Relaxed structures from a DFT study of these cases:
- interstitial Cl in RhAl (Pm-3m)
- a neutral Al vacancy in RhAl (Pm-3m)
- Cl trapped at a vacancy of Al in RhAl (Pm-3m)
- a neutral Rh vacancy in RhAl (Pm-3m)
- Cl trapped at a vacancy of Rh in RhAl (Pm-3m)
- Cl migration by the interstitial mechanism in RhAl (Pm-3m)

They can include metastable forms, forms that only their symmetry keeps from distorting, and reference structures, such as a clean host or a free molecule. Many lattices were held, and may come from another functional. Learned potentials proposed many of the starting structures, and made any amorphous part.

A supercell (54 Al, 1 Cl and 54 Rh atoms), relaxed in r2SCAN:
109
Lattice="8.9405 0 8.9405 0 8.9405 8.9405 0 -8.9405 8.9405" pbc="T T T"
Al 1.469 -1.524 4.468
Al 1.302 1.49 4.932
Rh 2.988 -0.022 5.96
Al 1.491 -4.466 7.444
Al 4.454 1.489 7.439
Al 1.491 -1.495 7.457
Al 4.465 -1.492 7.454
Al 1.495 1.49 7.535
Al 1.491 4.474 7.457
Rh 2.987 -5.94 8.94
Rh 2.977 -2.966 8.935
Rh 5.967 -2.958 8.932
Rh 2.977 -0.001 8.945
Rh 5.944 0.004 8.931
Rh 2.977 2.98 8.946
Rh 5.944 2.975 8.93
Rh 2.977 5.945 8.935
Al 1.303 -7.451 9.97
Al 1.469 -4.438 10.433
Al 4.544 -4.388 10.373
Al 1.488 -1.474 10.434
Al 4.464 -1.462 10.43
Al 7.435 -1.494 10.437
Al 1.485 1.489 10.439
Al 4.453 1.49 10.427
Al 7.415 1.49 10.429
Al 4.465 4.441 10.429
Al 1.488 4.453 10.434
Al 1.469 7.416 10.433
Cl 2.075 -7.449 11.921
Rh 3.175 -5.545 11.921
Rh 0.004 -2.953 11.921
Rh 5.973 -2.952 11.921
Rh 2.994 -2.846 11.921
Rh 8.812 -0.05 11.92
Rh 0.01 0.005 11.921
Rh 2.963 0.032 11.921
Rh 5.905 0.012 11.921
Rh 2.963 2.947 11.921
Rh 0.009 2.974 11.921
Rh 5.904 2.967 11.921
Rh 8.81 3.029 11.921
Rh 2.993 5.825 11.921
Rh 0.004 5.931 11.921
Rh 5.973 5.931 11.921
Rh 3.173 8.521 11.919
Al 4.503 -7.452 13.394
Al 7.457 -4.468 13.403
Al 1.469 -4.438 13.409
Al 1.488 -1.474 13.408
Al 4.464 -1.462 13.412
Al 7.435 -1.493 13.405
Al 1.485 1.49 13.403
Al 4.453 1.49 13.415
Al 7.415 1.49 13.413
Al 4.464 4.441 13.412
Al 1.487 4.453 13.408
Al 7.435 4.473 13.405
Al 4.544 -4.388 13.469
Al 4.545 7.366 13.47
Rh 5.963 -5.958 14.9
Rh 2.987 -5.94 14.901
Rh 2.977 -2.966 14.907
Rh 5.968 -2.958 14.909
Rh 8.937 -2.992 14.901
Rh 2.977 0 14.896
Rh 5.944 0.004 14.911
Rh 2.976 2.98 14.896
Rh 5.944 2.976 14.911
Rh 2.977 5.945 14.907
Rh 5.968 5.937 14.91
Rh 5.963 8.936 14.901
Rh 8.878 -0.058 14.963
Rh 8.878 3.037 14.963
Al 1.496 1.49 16.307
Al 7.432 -7.451 16.37
Al 4.465 -4.469 16.394
Al 7.431 -4.456 16.359
Al 1.491 -1.495 16.385
Al 4.466 -1.492 16.388
Al 7.431 -1.505 16.423
Al 4.454 1.49 16.402
Al 7.432 1.49 16.412
Al 4.465 4.471 16.388
Al 7.431 4.484 16.423
Al 7.431 7.435 16.36
Rh 8.879 -5.904 17.819
Rh 8.879 8.882 17.82
Rh 5.968 -3.004 17.872
Rh 8.937 -2.969 17.881
Rh 2.988 -0.022 17.881
Rh 5.963 -0.004 17.882
Rh 8.933 -0.001 17.896
Rh 5.963 2.983 17.882
Rh 8.933 2.979 17.896
Rh 8.937 5.948 17.881
Al 4.545 -1.575 19.312
Al 7.435 -4.468 19.377
Al 7.458 -1.493 19.379
Al 4.503 1.489 19.389
Al 7.455 1.489 19.385
Al 7.457 4.472 19.379
Rh 6.017 -0.01 20.861
Rh 6.017 2.989 20.861
Al 7.457 -1.493 22.344
Al 7.455 1.489 22.338
Rh 8.937 -2.969 23.842
Rh 8.933 0 23.827
Rh 8.933 2.979 23.827

A supercell (53 Al, 1 Cl and 54 Rh atoms), relaxed in r2SCAN:
108
Lattice="8.9405 0 8.9405 0 8.9405 8.9405 0 -8.9405 8.9405" pbc="T T T"
Al 1.489 -1.491 4.471
Cl 1.492 1.482 4.476
Rh 0.003 -3.005 5.96
Rh 3.041 -0.063 6.024
Al 1.491 -4.473 7.447
Al 1.491 -1.493 7.454
Al 4.47 -1.489 7.451
Al 1.491 1.49 7.456
Al 4.472 1.491 7.452
Al 1.491 4.473 7.454
Rh 0.002 -5.962 8.913
Rh 0 -2.98 8.942
Rh 2.983 -2.98 8.941
Rh 5.961 -2.98 8.941
Rh 5.961 -0.001 8.941
Rh -0.001 5.961 8.941
Rh 0.003 0.002 8.97
Rh 2.979 0.002 8.969
Rh 0.002 2.979 8.969
Rh 2.979 2.979 8.969
Al 1.49 -7.451 10.427
Al 1.491 -4.468 10.429
Al 4.47 -4.472 10.432
Al 1.491 -1.487 10.436
Al 4.469 -1.488 10.436
Al 7.452 -1.489 10.431
Al 1.491 1.49 10.44
Al 4.468 1.49 10.436
Al 7.448 1.49 10.428
Al 1.491 4.468 10.436
Al 4.469 4.469 10.435
Al 1.491 7.448 10.429
Rh 3.039 -5.902 11.857
Rh 0.003 -2.956 11.923
Rh 2.979 -2.956 11.923
Rh 5.961 -2.98 11.921
Rh 8.88 -0.059 11.856
Rh 0.006 0.005 11.929
Rh 2.976 0.006 11.929
Rh 5.936 0.002 11.923
Rh 0.006 2.975 11.929
Rh 2.976 2.975 11.928
Rh 5.937 2.979 11.922
Rh 0.003 5.936 11.923
Rh 2.979 5.937 11.923
Rh 5.962 5.961 11.921
Al 4.47 -7.451 13.411
Al 1.491 -4.471 13.411
Al 4.47 -4.47 13.411
Al 7.454 -4.473 13.411
Al 1.491 -1.485 13.411
Al 4.468 -1.487 13.411
Al 7.45 -1.49 13.411
Al 1.491 1.49 13.411
Al 4.466 1.49 13.411
Al 7.451 1.492 13.411
Al 1.491 4.465 13.411
Al 4.468 4.467 13.411
Al 7.451 4.47 13.411
Al 4.472 7.449 13.411
Rh 5.985 -5.961 14.9
Rh 0.003 -2.956 14.9
Rh 2.979 -2.954 14.9
Rh 5.961 -2.98 14.902
Rh 0.007 0.006 14.894
Rh 2.976 0.006 14.894
Rh 5.937 0.002 14.9
Rh 0.006 2.975 14.894
Rh 2.976 2.975 14.894
Rh 5.937 2.978 14.9
Rh 2.979 5.935 14.9
Rh 5.961 5.961 14.902
Rh 3.039 -5.899 14.965
Rh 8.88 -0.062 14.968
Rh 8.882 3.04 14.967
Al 7.454 -7.45 16.387
Al 4.47 -4.471 16.391
Al 7.453 -4.472 16.387
Al 1.491 -1.487 16.387
Al 4.47 -1.488 16.387
Al 7.452 -1.489 16.392
Al 1.491 1.49 16.383
Al 4.468 1.49 16.387
Al 7.449 1.49 16.394
Al 4.47 4.469 16.387
Al 7.452 4.47 16.392
Al 7.453 7.452 16.387
Rh 5.961 -5.959 17.881
Rh 2.982 -2.98 17.881
Rh 5.961 -2.98 17.882
Rh 0.002 0.002 17.853
Rh 2.979 0.002 17.854
Rh 5.961 -0.001 17.882
Rh 2.979 2.979 17.854
Rh 5.961 2.982 17.882
Al 7.453 -4.471 19.372
Al 4.47 -1.489 19.372
Al 7.453 -1.488 19.376
Al 4.473 1.49 19.369
Al 7.454 1.49 19.377
Al 7.453 4.469 19.376
Rh 8.883 -5.901 20.797
Rh 3.041 -0.06 20.797
Rh 5.985 0.003 20.863
Rh 5.984 2.979 20.864
Al 7.454 -1.487 22.352
Al 7.456 1.49 22.352
Rh 5.986 0.003 23.84

A supercell (54 Al, 1 Cl and 53 Rh atoms), relaxed in r2SCAN:
108
Lattice="8.9405 0 8.9405 0 8.9405 8.9405 0 -8.9405 8.9405" pbc="T T T"
Rh 0.001 0 3.012
Al 1.486 -1.485 4.467
Al 1.486 1.486 4.467
Rh 0.001 -5.962 5.97
Rh 0.001 -2.978 5.953
Rh 2.977 -2.976 5.962
Rh 0.001 0 5.976
Rh 2.979 0 5.952
Rh 5.964 0 5.97
Rh 0.001 2.978 5.952
Rh 2.977 2.976 5.962
Rh 0.001 5.962 5.968
Al 1.485 -1.485 7.448
Al 1.485 1.485 7.448
Al 1.486 -4.457 7.455
Al 4.457 -1.485 7.455
Al 4.457 1.485 7.455
Al 1.486 4.457 7.455
Rh 2.981 -5.96 8.95
Rh 2.98 -2.98 8.941
Rh 5.961 -2.979 8.949
Rh 0.001 -2.93 8.936
Rh 0 0 8.933
Rh 2.929 0 8.936
Rh 0.001 2.929 8.936
Rh 2.981 2.98 8.941
Rh 5.962 2.979 8.949
Rh 2.982 5.96 8.949
Rh 0.003 -5.865 8.961
Rh 5.861 0 8.962
Rh 0.002 5.865 8.96
Al 1.476 -7.467 10.42
Al 1.49 -4.459 10.429
Al 4.471 -4.47 10.43
Al 1.485 -1.484 10.426
Al 4.459 -1.489 10.429
Al 7.463 -1.478 10.424
Al 1.485 1.485 10.426
Al 4.458 1.49 10.429
Al 7.463 1.478 10.424
Al 1.49 4.459 10.429
Al 4.471 4.471 10.43
Al 1.477 7.464 10.421
Rh 0.001 -5.96 11.917
Rh 2.985 -5.957 11.925
Rh 0.001 -2.979 11.922
Rh 2.977 -2.976 11.918
Rh 5.957 -2.984 11.926
Rh 0 0.001 11.881
Rh 2.98 0 11.922
Rh 5.96 0 11.918
Rh 0.001 2.98 11.922
Rh 2.977 2.976 11.918
Rh 5.957 2.984 11.926
Rh 0.001 5.96 11.918
Rh 2.984 5.958 11.925
Al 4.468 -7.454 13.409
Al 1.488 -4.473 13.409
Al 4.471 -4.47 13.4
Al 7.455 -4.467 13.409
Al 1.492 -1.491 13.409
Al 4.474 -1.486 13.409
Al 7.456 -1.485 13.408
Al 1.492 1.492 13.409
Al 4.474 1.487 13.409
Al 7.456 1.486 13.408
Al 1.487 4.474 13.408
Al 4.471 4.471 13.4
Al 7.455 4.467 13.409
Al 4.468 7.454 13.409
Rh 0.004 0 14.798
Rh 5.943 -5.941 14.887
Rh 2.999 -2.998 14.888
Rh 5.965 -2.976 14.902
Rh 2.98 0 14.909
Rh 5.963 0 14.893
Rh 2.999 2.999 14.888
Rh 5.965 2.977 14.902
Rh 5.943 5.942 14.887
Al 7.381 -7.38 16.373
Al 4.471 -4.47 16.401
Al 7.456 -4.457 16.396
Al 1.56 -1.556 16.377
Al 4.485 -1.485 16.396
Al 7.456 -1.485 16.388
Al 4.485 1.485 16.396
Al 7.456 1.485 16.388
Al 1.561 1.556 16.375
Al 4.471 4.47 16.4
Al 7.457 4.458 16.396
Al 7.382 7.38 16.373
Rh 5.962 -2.98 17.881
Rh 3.076 0 17.9
Rh 6.012 0 17.877
Rh 5.961 2.98 17.881
Al 7.452 -4.459 19.369
Al 4.483 -1.489 19.369
Al 7.457 -1.484 19.367
Al 4.482 1.489 19.369
Al 7.457 1.485 19.367
Al 7.453 4.459 19.369
Rh 5.966 -2.975 20.858
Rh 2.981 0.001 20.858
Rh 5.962 0 20.863
Rh 5.965 2.976 20.858
Al 7.45 -1.491 22.35
Al 7.45 1.492 22.349
Cl 8.922 0.001 26.338
